Relaxed point defects in MgGa3SnP5 (P1)

Each is one defect in a periodic cell, named by the atoms that it adds and removes. Nearby atoms may have rearranged, and its site needn't be the most stable one. Unless it was free, the lattice is the bulk crystal's, which may come from another functional.

Ga in place of one Sn atom (Ga31Mg10P50Sn9, charge -1), relaxed in r2SCAN:
100
Lattice="13.7539 -0.0078 -0.0139 -6.8637 -11.5692 -4.7087 -1.1326 -0.9299 -14.2225" pbc="T T T"
Ga -7.971 -12.483 -18.92
Sn -1.105 -12.49 -18.918
P -4.662 -9.653 -17.695
P 2.215 -9.649 -17.701
Ga -4.623 -11.919 -17.06
Ga 2.351 -11.926 -17.102
Ga 1.16 -8.29 -16.089
Ga 8.034 -8.304 -16.097
P -1.037 -9.136 -15.815
P 5.838 -9.143 -15.828
Ga -1.094 -11.395 -15.079
Ga 5.804 -11.42 -15.121
Ga 0.049 -4.574 -15.089
Ga 6.928 -4.628 -15.089
P -3.365 -12.07 -15.03
P 3.521 -12.063 -15.026
P -2.214 -5.302 -15.03
P 4.659 -5.305 -15.035
Sn -2.254 -7.661 -14.189
Sn 4.627 -7.673 -14.201
P -4.647 -8.404 -13.973
P 2.229 -8.401 -13.979
P 3.364 -1.645 -13.998
P 10.376 -1.607 -14.014
Mg 10.306 -3.996 -13.273
Mg -4.602 -10.81 -13.233
Mg 2.276 -10.807 -13.239
Mg 3.409 -4.044 -13.245
P -6.965 -11.592 -12.964
P -0.088 -11.591 -12.957
P 1.048 -4.829 -12.967
P 7.948 -4.833 -12.977
Ga 1.151 -7.08 -12.332
Ga 8.033 -7.09 -12.341
P 0.005 -1.142 -12.079
P 5.805 -7.918 -11.957
P 6.964 -1.159 -11.981
P -1.075 -7.915 -11.944
Ga 6.884 -3.478 -11.363
Ga -0.005 -3.424 -11.378
Ga -1.136 -10.237 -11.331
Ga 5.748 -10.246 -11.348
P -3.334 -11.077 -11.069
P 3.544 -11.08 -11.078
P -2.19 -4.316 -11.089
P 4.688 -4.329 -11.087
P -4.51 -7.251 -10.285
P 2.366 -7.255 -10.291
Ga -2.245 -6.563 -10.331
Ga 4.637 -6.583 -10.33
Sn 3.461 -2.856 -9.464
Sn 10.346 -2.856 -9.476
Sn -4.554 -9.615 -9.432
Sn 2.336 -9.616 -9.433
P 1.065 -3.583 -9.261
P 7.951 -3.595 -9.254
P 6.808 -10.358 -9.24
P -0.064 -10.347 -9.227
Mg 1.12 -5.982 -8.508
Mg 8 -5.998 -8.504
P -1.236 -6.781 -8.215
P 5.646 -6.8 -8.215
Ga -1.153 -9.039 -7.574
Ga -0.001 -2.272 -7.599
Ga 6.871 -2.277 -7.608
Ga 5.767 -9.058 -7.54
P -3.374 -9.864 -7.194
P 3.518 -9.866 -7.2
P 4.646 -3.108 -7.222
P 11.523 -3.109 -7.23
Ga -2.301 -5.425 -6.6
Ga 4.591 -5.432 -6.607
P 2.386 -6.259 -6.345
P 9.26 -6.285 -6.341
Ga -4.586 -8.544 -5.575
Ga 2.343 -8.517 -5.595
P 8.083 -2.441 -5.566
Ga 3.475 -1.762 -5.605
Ga 10.354 -1.763 -5.61
P 6.955 -9.329 -5.516
P 0.075 -9.195 -5.543
P 1.204 -2.426 -5.55
Sn 1.173 -4.791 -4.71
Sn 8.044 -4.807 -4.722
P 5.654 -5.552 -4.497
P -1.221 -5.531 -4.497
Mg 5.728 -7.983 -3.796
Mg -1.175 -7.937 -3.754
Mg 6.842 -1.181 -3.764
Mg -0.014 -1.173 -3.713
P 4.476 -1.961 -3.485
P 11.363 -1.963 -3.497
Ga 4.577 -4.221 -2.856
Ga -2.294 -4.21 -2.845
P 2.348 -5.032 -2.467
P 9.231 -5.048 -2.482
Ga 3.377 -0.624 -1.865
Ga 10.346 -0.615 -1.832
P 8.129 -1.447 -1.614
P 1.178 -1.38 -1.521

Mg in place of one Ga atom (Ga29Mg11P50Sn10, charge -1), relaxed in r2SCAN:
100
Lattice="13.7539 -0.0078 -0.0139 -6.8637 -11.5692 -4.7087 -1.1326 -0.9299 -14.2225" pbc="T T T"
Sn -7.985 -12.49 -18.904
P 2.216 -9.651 -17.706
P -4.677 -9.541 -17.72
Mg -4.561 -11.907 -17.052
Ga 2.292 -11.913 -17.073
Ga 1.152 -8.302 -16.087
Ga 8.034 -8.269 -16.118
P -1.034 -9.156 -15.807
P 5.845 -9.157 -15.822
Ga 5.751 -11.423 -15.089
Ga 0.056 -4.625 -15.09
Ga 6.922 -4.616 -15.1
P 3.477 -12.062 -15.017
Ga -1.058 -11.409 -15.01
P -2.21 -5.31 -15.034
P 4.663 -5.323 -15.047
P -3.28 -12.085 -14.929
Sn -2.258 -7.678 -14.194
Sn 4.63 -7.683 -14.213
P 3.431 -1.701 -14.08
P -4.656 -8.402 -13.987
P 2.231 -8.4 -13.982
P 10.235 -1.652 -14.023
Mg 10.288 -4.052 -13.267
Mg 3.418 -4.048 -13.272
Mg -4.587 -10.814 -13.234
Mg 2.295 -10.791 -13.214
P -6.962 -11.589 -12.962
P 1.049 -4.83 -12.968
P 7.926 -4.836 -12.982
P -0.033 -11.589 -12.907
Ga 8.027 -7.097 -12.351
Ga 1.145 -7.084 -12.339
P 5.8 -7.922 -11.961
P -0.025 -1.199 -11.954
P 6.937 -1.159 -11.982
P -1.08 -7.916 -11.946
Ga -0.042 -3.482 -11.357
Ga 6.864 -3.475 -11.371
Ga -1.137 -10.237 -11.326
Ga 5.758 -10.243 -11.348
P -3.336 -11.071 -11.064
P 3.562 -11.076 -11.065
P -2.22 -4.348 -11.083
P 4.676 -4.328 -11.098
P -4.521 -7.259 -10.292
P 2.364 -7.253 -10.3
Ga -2.258 -6.584 -10.325
Ga 4.63 -6.573 -10.348
Sn 3.483 -2.854 -9.45
Sn 10.333 -2.861 -9.478
Sn -4.541 -9.613 -9.422
Sn 2.325 -9.613 -9.445
P 1.076 -3.593 -9.262
P 7.94 -3.585 -9.266
P 6.819 -10.355 -9.239
P -0.07 -10.343 -9.22
Mg 1.127 -5.985 -8.506
Mg 7.984 -5.983 -8.538
P -1.232 -6.777 -8.218
P 5.637 -6.791 -8.232
Ga -1.145 -9.029 -7.567
Ga 5.742 -9.042 -7.587
Ga 0 -2.275 -7.62
Ga 6.881 -2.282 -7.597
P -3.369 -9.852 -7.187
P 3.512 -9.859 -7.212
P 4.664 -3.127 -7.22
P 11.528 -3.105 -7.242
Ga -2.294 -5.415 -6.608
Ga 4.599 -5.433 -6.605
P 9.251 -6.233 -6.393
P 2.399 -6.266 -6.345
P 6.959 -9.202 -5.558
Ga -4.53 -8.463 -5.581
Ga 2.333 -8.519 -5.596
P 1.216 -2.43 -5.581
P 8.096 -2.436 -5.562
Ga 3.484 -1.767 -5.639
Ga 10.364 -1.764 -5.621
P 0.072 -9.187 -5.534
Sn 0.037 -11.566 -4.725
Sn 1.174 -4.787 -4.726
Sn 8.053 -4.799 -4.724
P 5.664 -5.553 -4.5
P -1.213 -5.524 -4.505
Mg 5.718 -7.956 -3.759
Mg -0.012 -1.178 -3.775
Mg 6.839 -1.182 -3.778
Mg -1.187 -7.925 -3.745
P 4.478 -1.978 -3.536
P 11.384 -1.969 -3.513
Ga 4.583 -4.224 -2.863
Ga -2.292 -4.214 -2.85
P 2.354 -5.049 -2.485
P 9.225 -5.016 -2.482
Ga 3.461 -0.625 -1.897
Ga 10.316 -0.616 -1.902
P 1.245 -1.445 -1.616
P 8.133 -1.446 -1.639
